Relaxed surfaces of Pd3Hg7 (Immm)

Miller indices refer to the conventional cell with roughly a = 31.9 Å, b = 4.7 Å, c = 3.0 Å. A slab's termination, or an adsorbate's site, needn't be the most stable one. Unless it was free, the lattice is the bulk crystal's, which may come from another functional.

A (100) slab (7 Hg and 3 Pd atoms), relaxed in r2SCAN with the first 5 atoms held:
10
Lattice="3.0036 0 0 0 4.7047 0 0 0 27.5743" pbc="T T F"
Hg 0 0 5.737
Pd 1.502 2.352 5.978
Hg 0 2.352 8.259
Hg 0 0 10.616
Pd 1.502 2.352 10.616
Hg 0 2.352 12.969
Hg 0 0 15.274
Pd 1.502 2.352 15.317
Hg 0 2.352 17.747
Hg 1.502 0 19.246

A (100) slab with O added as an adsorbate (28 Hg, 1 O and 12 Pd atoms), relaxed in r2SCAN with the first 20 atoms held:
41
Lattice="6.0072 4.7047 0 -6.0072 4.7047 0 0 0 27.5743" pbc="T T F"
Hg 0 0 5.737
Hg -3.004 4.705 5.737
Hg 0 4.705 5.737
Hg 3.004 4.705 5.737
Pd -1.502 2.352 5.978
Pd 1.502 2.352 5.978
Pd -1.502 7.057 5.978
Pd 1.502 7.057 5.978
Hg -3.004 2.352 8.259
Hg 0 2.352 8.259
Hg 3.004 2.352 8.259
Hg 0 7.057 8.259
Hg 0 0 10.616
Pd -1.502 2.352 10.616
Pd 1.502 2.352 10.616
Hg -3.004 4.705 10.616
Hg 0 4.705 10.616
Hg 3.004 4.705 10.616
Pd -1.502 7.057 10.616
Pd 1.502 7.057 10.616
Hg 0.004 2.354 12.969
Hg -3.005 7.038 12.977
Hg 0.001 7.038 12.977
Hg 2.999 7.058 12.969
Pd -1.502 2.333 15.314
Pd 1.505 2.329 15.331
Hg -2.994 4.692 15.318
Hg -0.009 4.692 15.318
Hg 2.999 4.695 15.259
Pd 1.498 7.034 15.331
Pd -1.502 7.055 15.325
Hg 0.005 9.4 15.259
Hg 0.159 2.337 17.668
Hg 2.844 7.042 17.668
Hg 3.065 2.504 17.788
Hg -0.061 7.209 17.788
O -1.502 2.602 19.001
Hg -4.587 4.691 19.331
Hg 1.583 4.691 19.331
Hg -1.502 4.995 19.531
Hg 4.505 4.893 20.266

A (100) slab with O added as an adsorbate (28 Hg, 1 O and 12 Pd atoms), relaxed in r2SCAN with the first 20 atoms held:
41
Lattice="6.0072 4.7047 0 -6.0072 4.7047 0 0 0 27.5743" pbc="T T F"
Hg -4.505 4.705 5.822
Hg -1.502 4.705 5.822
Hg 1.502 4.705 5.822
Hg 4.505 4.705 5.822
Hg -3.004 2.352 7.325
Hg 0 2.352 7.325
Hg 3.004 2.352 7.325
Hg 0 7.057 7.325
Hg 0 0 9.733
Hg -3.004 4.705 9.733
Hg 0 4.705 9.733
Hg 3.004 4.705 9.733
Pd -1.502 2.352 9.762
Pd 1.502 2.352 9.762
Pd -1.502 7.057 9.762
Pd 1.502 7.057 9.762
Hg -3.004 2.352 12.1
Hg 0 2.352 12.1
Hg 3.004 2.352 12.1
Hg 0 7.057 12.1
Hg 0 0.01 14.381
Hg 0 4.702 14.383
Pd -1.512 2.354 14.463
Pd 1.512 2.354 14.463
Hg -2.998 4.71 14.54
Hg 2.998 4.71 14.54
Pd -1.496 7.065 14.456
Pd 1.496 7.065 14.456
Hg 0 2.275 16.815
Hg -3.027 2.377 16.819
Hg 3.027 2.377 16.819
Hg 0 7.112 16.816
Pd -1.523 2.477 19.082
Pd 1.523 2.477 19.082
Hg -3.06 4.793 19.144
Hg 3.06 4.793 19.144
Pd -1.519 7.126 19.121
Pd 1.519 7.126 19.121
Hg 0 4.753 19.236
Hg 0 0.425 19.989
O 0 7.691 20.413

A (100) slab with O added as an adsorbate (28 Hg, 1 O and 12 Pd atoms), relaxed in r2SCAN with the first 20 atoms held:
41
Lattice="6.0072 4.7047 0 -6.0072 4.7047 0 0 0 27.5743" pbc="T T F"
Hg 0 0 5.737
Hg -3.004 4.705 5.737
Hg 0 4.705 5.737
Hg 3.004 4.705 5.737
Pd -1.502 2.352 5.978
Pd 1.502 2.352 5.978
Pd -1.502 7.057 5.978
Pd 1.502 7.057 5.978
Hg -3.004 2.352 8.259
Hg 0 2.352 8.259
Hg 3.004 2.352 8.259
Hg 0 7.057 8.259
Hg 0 0 10.616
Pd -1.502 2.352 10.616
Pd 1.502 2.352 10.616
Hg -3.004 4.705 10.616
Hg 0 4.705 10.616
Hg 3.004 4.705 10.616
Pd -1.502 7.057 10.616
Pd 1.502 7.057 10.616
Hg 0 2.278 12.969
Hg -3.003 7.043 12.974
Hg 3.003 7.043 12.974
Hg 0 7.104 12.97
Hg 0 4.68 15.214
Pd -1.495 2.335 15.326
Pd 1.495 2.335 15.326
Hg -3.011 4.68 15.266
Hg 3.011 4.68 15.266
Pd -1.496 7.023 15.327
Pd 1.496 7.023 15.327
Hg 0 9.384 15.386
Hg -3.007 7.031 17.734
Hg 3.007 7.031 17.734
Hg 0 2.319 17.775
Hg 0 7.032 17.765
O 0 9.344 18.871
Hg -3.984 4.674 19.483
Hg 3.984 4.674 19.483
Hg -1.332 4.696 19.659
Hg 1.332 4.696 19.659

A (100) slab (28 Hg and 12 Pd atoms), relaxed in r2SCAN with the first 20 atoms held:
40
Lattice="6.0072 4.7047 0 -6.0072 4.7047 0 0 0 27.5743" pbc="T T F"
Hg 0 0 5.737
Hg -3.004 4.705 5.737
Hg 0 4.705 5.737
Hg 3.004 4.705 5.737
Pd -1.502 2.352 5.978
Pd 1.502 2.352 5.978
Pd -1.502 7.057 5.978
Pd 1.502 7.057 5.978
Hg -3.004 2.352 8.259
Hg 0 2.352 8.259
Hg 3.004 2.352 8.259
Hg 0 7.057 8.259
Hg 0 0 10.616
Pd -1.502 2.352 10.616
Pd 1.502 2.352 10.616
Hg -3.004 4.705 10.616
Hg 0 4.705 10.616
Hg 3.004 4.705 10.616
Pd -1.502 7.057 10.616
Pd 1.502 7.057 10.616
Hg -3 2.363 12.973
Hg -0.004 2.363 12.973
Hg -3 7.054 12.974
Hg -0.004 7.054 12.974
Hg -0.002 0.006 15.256
Pd -1.502 2.359 15.333
Pd 1.502 2.359 15.305
Hg -3.001 4.711 15.278
Hg -0.002 4.711 15.278
Hg 3.006 4.711 15.256
Pd -1.502 7.063 15.334
Pd 1.502 7.064 15.305
Hg -0.021 2.326 17.766
Hg 3.025 2.384 17.768
Hg 3.025 7.03 17.766
Hg -0.022 7.089 17.768
Hg -4.496 4.709 18.995
Hg 1.493 4.709 18.995
Hg -1.502 4.699 19.552
Hg 4.505 4.706 19.645

A (100) slab with O2H added as an adsorbate (1 H, 28 Hg, 2 O and 12 Pd atoms), relaxed in r2SCAN with the first 20 atoms held:
43
Lattice="6.0072 4.7047 0 -6.0072 4.7047 0 0 0 27.5743" pbc="T T F"
Hg -4.505 4.705 5.822
Hg -1.502 4.705 5.822
Hg 1.502 4.705 5.822
Hg 4.505 4.705 5.822
Hg -3.004 2.352 7.325
Hg 0 2.352 7.325
Hg 3.004 2.352 7.325
Hg 0 7.057 7.325
Hg 0 0 9.733
Hg -3.004 4.705 9.733
Hg 0 4.705 9.733
Hg 3.004 4.705 9.733
Pd -1.502 2.352 9.762
Pd 1.502 2.352 9.762
Pd -1.502 7.057 9.762
Pd 1.502 7.057 9.762
Hg -3.004 2.352 12.1
Hg 0 2.352 12.1
Hg 3.004 2.352 12.1
Hg 0 7.057 12.1
Pd -1.51 2.353 14.446
Hg -3.004 4.714 14.426
Hg 3.004 4.696 14.43
Pd 1.511 7.057 14.448
Pd 1.479 2.352 14.47
Hg 0 4.705 14.515
Hg 6.007 4.704 14.516
Pd -1.481 7.056 14.467
Hg -0.05 2.348 16.835
Hg -3.003 2.371 16.808
Hg 0.051 7.045 16.836
Hg -3.003 7.056 16.781
Hg 3.002 4.642 19.03
Pd -1.51 2.344 19.137
Pd 1.476 2.353 19.076
Hg -3.004 4.769 19.064
Pd 1.515 7.049 19.143
Pd -1.477 7.058 19.077
Hg -0.007 4.7 19.383
Hg 0.005 9.405 19.362
O 3.003 6.974 20.814
O -2.925 3.488 21.623
H -3.649 3.332 22.245

A (100) slab with O2H added as an adsorbate (1 H, 28 Hg, 2 O and 12 Pd atoms), relaxed in r2SCAN with the first 20 atoms held:
43
Lattice="6.0072 4.7047 0 -6.0072 4.7047 0 0 0 27.5743" pbc="T T F"
Hg 0 0 5.737
Hg -3.004 4.705 5.737
Hg 0 4.705 5.737
Hg 3.004 4.705 5.737
Pd -1.502 2.352 5.978
Pd 1.502 2.352 5.978
Pd -1.502 7.057 5.978
Pd 1.502 7.057 5.978
Hg -3.004 2.352 8.259
Hg 0 2.352 8.259
Hg 3.004 2.352 8.259
Hg 0 7.057 8.259
Hg 0 0 10.616
Pd -1.502 2.352 10.616
Pd 1.502 2.352 10.616
Hg -3.004 4.705 10.616
Hg 0 4.705 10.616
Hg 3.004 4.705 10.616
Pd -1.502 7.057 10.616
Pd 1.502 7.057 10.616
Hg -0.008 2.366 12.974
Hg 3.005 2.365 12.976
Hg 0.001 7.048 12.968
Hg 3.006 7.026 12.972
Hg 0 0.002 15.172
Hg -3.002 4.679 15.181
Hg 2.994 4.679 15.233
Pd 1.484 2.345 15.32
Hg -0.014 4.711 15.346
Pd 1.502 7.04 15.325
Pd -1.492 7.05 15.336
Pd -1.513 2.332 15.352
Hg -0.053 2.374 17.722
Hg -3.032 6.695 17.695
Hg -0.011 7.639 17.749
Hg 2.998 6.752 17.774
Hg 0.834 4.832 19.039
Hg -3.919 4.377 19.384
Hg 4.009 4.484 19.454
O 0.213 1.392 19.826
Hg -1.583 6.177 20.458
O 0.68 2.378 20.786
H -0.142 2.577 21.256

A (100) slab with O2H added as an adsorbate (1 H, 28 Hg, 2 O and 12 Pd atoms), relaxed in r2SCAN with the first 20 atoms held:
43
Lattice="6.0072 4.7047 0 -6.0072 4.7047 0 0 0 27.5743" pbc="T T F"
Hg -4.505 4.705 5.822
Hg -1.502 4.705 5.822
Hg 1.502 4.705 5.822
Hg 4.505 4.705 5.822
Hg -3.004 2.352 7.325
Hg 0 2.352 7.325
Hg 3.004 2.352 7.325
Hg 0 7.057 7.325
Hg 0 0 9.733
Hg -3.004 4.705 9.733
Hg 0 4.705 9.733
Hg 3.004 4.705 9.733
Pd -1.502 2.352 9.762
Pd 1.502 2.352 9.762
Pd -1.502 7.057 9.762
Pd 1.502 7.057 9.762
Hg -3.004 2.352 12.1
Hg 0 2.352 12.1
Hg 3.004 2.352 12.1
Hg 0 7.057 12.1
Pd 1.491 2.35 14.439
Hg -0.001 4.711 14.446
Hg -0.002 9.398 14.44
Pd -1.49 2.35 14.45
Hg -3.003 4.704 14.509
Hg 3.004 4.701 14.512
Pd -1.525 7.054 14.472
Pd 1.522 7.054 14.466
Hg 0.01 2.343 16.82
Hg 2.94 2.343 16.845
Hg -2.951 2.357 16.827
Hg -0.008 7.065 16.786
Pd -1.489 2.342 19.142
Hg 0.009 4.74 19.124
Pd -1.5 7.054 19.086
Pd 1.526 7.051 19.068
Hg 0.014 9.364 19.115
Pd 1.486 2.342 19.179
Hg -2.989 4.699 19.318
Hg 3.012 4.697 19.301
O 0.945 2.421 21.196
O -0.503 2.501 21.346
H -0.68 1.714 21.881

A (100) slab (28 Hg and 12 Pd atoms), relaxed in r2SCAN with the first 20 atoms held:
40
Lattice="6.0072 4.7047 0 -6.0072 4.7047 0 0 0 27.5743" pbc="T T F"
Hg 0 0 5.737
Hg -3.004 4.705 5.737
Hg 0 4.705 5.737
Hg 3.004 4.705 5.737
Pd -1.502 2.352 5.978
Pd 1.502 2.352 5.978
Pd -1.502 7.057 5.978
Pd 1.502 7.057 5.978
Hg -3.004 2.352 8.259
Hg 0 2.352 8.259
Hg 3.004 2.352 8.259
Hg 0 7.057 8.259
Hg 0 0 10.616
Pd -1.502 2.352 10.616
Pd 1.502 2.352 10.616
Hg -3.004 4.705 10.616
Hg 0 4.705 10.616
Hg 3.004 4.705 10.616
Pd -1.502 7.057 10.616
Pd 1.502 7.057 10.616
Hg -0.006 2.455 12.97
Hg 0 6.928 12.982
Hg -2.993 7.032 12.97
Hg 2.997 7.048 12.97
Hg 0.005 9.384 14.979
Hg -2.972 4.675 15.234
Hg 2.982 4.667 15.17
Pd -1.508 2.303 15.326
Pd 1.496 2.307 15.3
Pd 1.508 7.035 15.336
Pd -1.492 7.041 15.353
Hg -0.006 4.677 15.537
Hg 2.993 2.389 17.73
Hg 0.077 7.83 17.728
Hg 0.002 1.724 17.783
Hg 3.002 6.791 17.762
Hg 0.844 4.544 18.809
Hg -3.583 4.557 19.376
Hg 4.09 4.702 19.697
Hg -1.141 6.371 20.268
